Relaxed structures from a DFT study of interstitial H next to interstitial H in Si3N4 (P63/m)

They can include metastable forms, forms that only their symmetry keeps from distorting, and reference structures, such as a clean host or a free molecule. Many lattices were held, and may come from another functional. Learned potentials proposed many of the starting structures, and made any amorphous part.

A supercell with the defect (2 H, 48 N and 36 Si atoms), relaxed in r2SCAN:
86
Lattice="3.8027 -6.5865 -5.8122 3.8027 6.5865 -5.8122 7.6055 0 5.8122" pbc="T T T"
N 6.23 -1.975 -9.439
N 10.003 -0.204 -9.439
N 6.584 2.178 -9.44
Si 5.384 -1.535 -7.987
Si 10.045 -1.156 -7.987
Si 7.387 2.691 -7.988
H 7.604 -0.001 -6.897
Si 7.81 -2.684 -6.538
N 6.193 -2.04 -6.538
N 10.078 -0.203 -6.538
Si 5.179 1.165 -6.538
Si 9.828 1.519 -6.538
N 6.545 2.243 -6.538
H 7.607 0.002 -6.162
N 5.172 -4.622 -5.081
Si 3.587 -3.915 -5.084
N 3.792 -2.198 -5.081
N 8.624 -2.166 -5.092
N 11.416 -2.204 -5.081
Si 5.384 -1.534 -5.09
Si 13.005 -1.522 -5.084
Si 10.044 -1.157 -5.089
N 5.22 0.201 -5.093
N 12.826 0.203 -5.081
N 8.972 1.965 -5.092
Si 7.388 2.691 -5.09
N 4.819 4.42 -5.081
N 7.608 4.402 -5.081
Si 6.224 5.438 -5.084
Si 6.009 -5.066 -3.628
N 7.602 -4.389 -3.633
N 10.386 -4.411 -3.634
Si 7.816 -2.671 -3.637
N 6.228 -1.973 -3.637
N 2.396 -0.202 -3.634
N 10.002 -0.206 -3.636
Si 5.187 1.154 -3.637
Si 12.792 1.15 -3.628
Si 9.814 1.518 -3.637
N 3.806 2.197 -3.633
N 6.586 2.179 -3.637
N 11.408 2.192 -3.633
Si 4.016 3.916 -3.628
N 10.035 4.613 -3.634
N 5.168 -4.621 -2.172
Si 11.194 -3.916 -2.18
N 3.806 -2.185 -2.182
N 8.619 -2.17 -2.183
N 11.397 -2.198 -2.182
Si 5.398 -1.516 -2.182
Si 10.022 -1.154 -2.182
Si 2.42 -1.149 -2.179
N 5.219 0.208 -2.183
N 12.827 0.2 -2.172
N 8.979 1.963 -2.183
Si 7.396 2.67 -2.183
N 4.821 4.422 -2.171
N 7.613 4.383 -2.182
Si 9.202 5.065 -2.18
Si 8.985 -5.436 -0.725
N 7.61 -4.385 -0.727
N 10.388 -4.414 -0.726
Si 7.816 -2.67 -0.727
N 6.23 -1.969 -0.728
N 2.392 -0.202 -0.725
N 9.998 -0.206 -0.728
Si 5.188 1.152 -0.728
Si 2.208 1.523 -0.725
Si 9.813 1.518 -0.728
N 3.805 2.189 -0.727
N 6.588 2.175 -0.728
N 11.401 2.197 -0.727
Si 11.623 3.913 -0.725
N 10.037 4.616 -0.726
N 8.621 -2.172 0.727
Si 5.398 -1.516 0.727
Si 10.022 -1.153 0.727
N 5.216 0.207 0.726
N 8.98 1.966 0.726
Si 7.396 2.67 0.726
Si 7.817 -2.676 2.18
Si 5.182 1.155 2.18
Si 9.818 1.522 2.18
N 8.623 -2.17 3.632
N 5.217 0.204 3.631
N 8.977 1.967 3.631

A supercell with the defect (2 H, 48 N and 36 Si atoms), relaxed in HSE06:
86
Lattice="3.8027 -6.5865 -5.8122 3.8027 6.5865 -5.8122 7.6055 0 5.8122" pbc="T T T"
N 6.23 -1.975 -9.441
N 10.003 -0.203 -9.441
N 6.583 2.178 -9.441
Si 5.385 -1.536 -7.989
Si 10.046 -1.155 -7.988
Si 7.386 2.691 -7.989
H 7.604 0.003 -6.897
Si 7.812 -2.683 -6.537
N 6.195 -2.039 -6.539
N 10.076 -0.202 -6.539
Si 5.179 1.162 -6.538
Si 9.826 1.521 -6.538
N 6.546 2.24 -6.539
H 7.607 0.005 -6.161
N 5.172 -4.62 -5.081
Si 3.586 -3.915 -5.085
N 3.792 -2.198 -5.082
N 8.625 -2.166 -5.09
N 11.416 -2.203 -5.082
Si 5.384 -1.535 -5.09
Si 13.006 -1.524 -5.085
Si 10.045 -1.156 -5.09
N 5.22 0.2 -5.091
N 12.824 0.202 -5.081
N 8.972 1.967 -5.091
Si 7.387 2.691 -5.09
N 4.821 4.418 -5.08
N 7.608 4.402 -5.082
Si 6.225 5.439 -5.085
Si 6.009 -5.064 -3.628
N 7.603 -4.389 -3.632
N 10.385 -4.411 -3.635
Si 7.817 -2.672 -3.636
N 6.229 -1.973 -3.637
N 2.396 -0.202 -3.635
N 10.003 -0.206 -3.637
Si 12.79 1.149 -3.628
Si 5.185 1.153 -3.636
Si 9.814 1.52 -3.636
N 3.806 2.197 -3.632
N 6.585 2.179 -3.638
N 11.408 2.192 -3.632
Si 4.018 3.915 -3.627
N 10.036 4.612 -3.635
N 5.168 -4.62 -2.171
Si 11.192 -3.915 -2.181
N 3.805 -2.185 -2.183
N 8.62 -2.171 -2.181
N 11.397 -2.198 -2.183
Si 5.398 -1.518 -2.183
Si 10.023 -1.153 -2.183
Si 2.421 -1.149 -2.18
N 5.218 0.207 -2.182
N 12.826 0.199 -2.171
N 8.978 1.964 -2.182
Si 7.395 2.67 -2.183
N 4.823 4.422 -2.171
N 7.613 4.383 -2.183
Si 9.202 5.064 -2.18
Si 8.983 -5.437 -0.724
N 7.609 -4.386 -0.726
N 10.386 -4.414 -0.727
Si 7.817 -2.671 -0.727
N 6.231 -1.97 -0.729
N 2.393 -0.201 -0.727
N 9.998 -0.206 -0.729
Si 5.186 1.152 -0.727
Si 2.208 1.525 -0.724
Si 9.813 1.519 -0.727
N 3.806 2.19 -0.726
N 6.588 2.175 -0.729
N 11.402 2.196 -0.726
Si 11.625 3.912 -0.724
N 10.037 4.615 -0.727
N 8.622 -2.173 0.728
Si 5.398 -1.518 0.726
Si 10.023 -1.152 0.726
N 5.215 0.206 0.727
N 8.98 1.967 0.727
Si 7.395 2.67 0.726
Si 7.819 -2.677 2.181
Si 5.18 1.154 2.181
Si 9.817 1.523 2.181
N 8.624 -2.171 3.633
N 5.215 0.203 3.632
N 8.977 1.969 3.632

A supercell with the defect (2 H, 48 N and 36 Si atoms), relaxed in PBEsol:
86
Lattice="3.8027 -6.5865 -5.8122 3.8027 6.5865 -5.8122 7.6055 0 5.8122" pbc="T T T"
N 6.238 -1.988 -9.44
N 10.009 -0.19 -9.439
N 6.569 2.177 -9.44
Si 5.391 -1.551 -7.987
Si 10.055 -1.142 -7.987
Si 7.37 2.693 -7.988
H 7.603 0 -6.908
Si 7.826 -2.682 -6.538
N 6.2 -2.056 -6.538
N 10.087 -0.189 -6.537
Si 5.172 1.15 -6.538
Si 9.818 1.533 -6.538
N 6.528 2.244 -6.538
H 7.606 0.003 -6.15
N 5.161 -4.612 -5.081
Si 3.57 -3.913 -5.084
N 3.792 -2.198 -5.081
N 8.637 -2.159 -5.092
N 11.416 -2.204 -5.081
Si 5.39 -1.549 -5.089
Si 13.012 -1.539 -5.084
Si 10.055 -1.144 -5.089
N 5.219 0.187 -5.092
N 12.822 0.189 -5.081
N 8.961 1.974 -5.092
Si 7.371 2.693 -5.089
N 4.833 4.424 -5.081
N 7.608 4.402 -5.081
Si 6.234 5.452 -5.084
Si 6.002 -5.051 -3.628
N 7.602 -4.389 -3.634
N 10.371 -4.413 -3.634
Si 7.832 -2.673 -3.637
N 6.237 -1.985 -3.636
N 2.401 -0.188 -3.634
N 10.008 -0.193 -3.636
Si 5.177 1.141 -3.637
Si 12.782 1.137 -3.628
Si 9.808 1.533 -3.637
N 3.807 2.198 -3.634
N 6.571 2.177 -3.636
N 11.409 2.191 -3.634
Si 4.033 3.915 -3.628
N 10.044 4.601 -3.634
N 5.156 -4.613 -2.172
Si 11.177 -3.914 -2.18
N 3.805 -2.185 -2.182
N 8.632 -2.167 -2.183
N 11.397 -2.198 -2.182
Si 5.404 -1.531 -2.182
Si 2.431 -1.136 -2.179
Si 10.032 -1.141 -2.182
N 5.215 0.194 -2.183
N 12.826 0.185 -2.172
N 8.969 1.974 -2.183
Si 7.38 2.672 -2.182
N 4.834 4.429 -2.171
N 7.613 4.383 -2.182
Si 9.209 5.049 -2.18
Si 8.973 -5.45 -0.725
N 7.608 -4.386 -0.728
N 10.372 -4.417 -0.726
Si 7.832 -2.673 -0.728
N 6.239 -1.98 -0.728
N 2.398 -0.187 -0.726
N 10.003 -0.193 -0.728
Si 5.178 1.14 -0.728
Si 2.202 1.541 -0.725
Si 9.807 1.533 -0.728
N 3.806 2.191 -0.728
N 6.574 2.173 -0.728
N 11.403 2.195 -0.728
Si 11.641 3.91 -0.725
N 10.047 4.603 -0.726
N 8.634 -2.17 0.726
Si 5.404 -1.532 0.727
Si 10.032 -1.14 0.727
N 5.212 0.194 0.726
N 8.971 1.977 0.726
Si 7.38 2.672 0.727
Si 7.834 -2.679 2.18
Si 5.171 1.142 2.18
Si 9.812 1.538 2.18
N 8.637 -2.167 3.631
N 5.213 0.19 3.63
N 8.967 1.978 3.631

A supercell with the defect (2 H, 48 N and 36 Si atoms), relaxed in RPBE:
86
Lattice="3.8027 -6.5865 -5.8122 3.8027 6.5865 -5.8122 7.6055 0 5.8122" pbc="T T T"
N 6.239 -1.982 -9.439
N 10.004 -0.192 -9.439
N 6.573 2.173 -9.439
Si 5.39 -1.548 -7.987
Si 10.054 -1.144 -7.987
Si 7.373 2.692 -7.988
H 7.604 0.002 -6.897
Si 7.824 -2.684 -6.538
N 6.199 -2.055 -6.538
N 10.087 -0.19 -6.537
Si 5.172 1.152 -6.538
Si 9.821 1.532 -6.538
N 6.53 2.244 -6.538
H 7.607 0.005 -6.161
N 5.161 -4.617 -5.081
Si 3.573 -3.916 -5.084
N 3.791 -2.199 -5.081
N 8.635 -2.16 -5.092
N 11.417 -2.204 -5.08
Si 5.389 -1.547 -5.089
Si 13.012 -1.535 -5.084
Si 10.053 -1.146 -5.089
N 5.22 0.188 -5.093
N 12.827 0.191 -5.081
N 8.962 1.972 -5.093
Si 7.374 2.693 -5.09
N 4.829 4.426 -5.08
N 7.608 4.403 -5.081
Si 6.231 5.45 -5.083
Si 6.002 -5.054 -3.628
N 7.602 -4.389 -3.633
N 10.375 -4.416 -3.634
Si 7.829 -2.672 -3.637
N 6.237 -1.98 -3.637
N 2.397 -0.191 -3.634
N 10.004 -0.195 -3.637
Si 5.179 1.142 -3.638
Si 12.784 1.138 -3.628
Si 9.808 1.53 -3.637
N 3.806 2.198 -3.633
N 6.575 2.174 -3.637
N 11.408 2.192 -3.633
Si 4.03 3.916 -3.627
N 10.044 4.606 -3.634
N 5.157 -4.615 -2.171
Si 11.18 -3.915 -2.18
N 3.806 -2.184 -2.182
N 8.628 -2.163 -2.183
N 11.396 -2.199 -2.182
Si 5.404 -1.528 -2.183
Si 2.427 -1.137 -2.179
Si 10.029 -1.142 -2.182
N 5.22 0.196 -2.184
N 12.827 0.187 -2.171
N 8.968 1.968 -2.184
Si 7.383 2.67 -2.183
N 4.832 4.428 -2.171
N 7.614 4.382 -2.182
Si 9.209 5.053 -2.18
Si 8.977 -5.448 -0.725
N 7.61 -4.385 -0.727
N 10.377 -4.42 -0.726
Si 7.83 -2.67 -0.728
N 6.239 -1.976 -0.728
N 2.393 -0.19 -0.725
N 9.999 -0.195 -0.728
Si 5.181 1.141 -0.728
Si 2.202 1.537 -0.725
Si 9.806 1.53 -0.728
N 3.806 2.189 -0.727
N 6.578 2.17 -0.728
N 11.401 2.196 -0.728
Si 11.638 3.912 -0.725
N 10.047 4.609 -0.726
N 8.63 -2.166 0.726
Si 5.404 -1.529 0.727
Si 10.029 -1.142 0.727
N 5.217 0.196 0.726
N 8.97 1.971 0.726
Si 7.382 2.67 0.727
Si 7.831 -2.677 2.18
Si 5.174 1.143 2.18
Si 9.811 1.534 2.18
N 8.633 -2.164 3.631
N 5.217 0.192 3.631
N 8.966 1.972 3.631
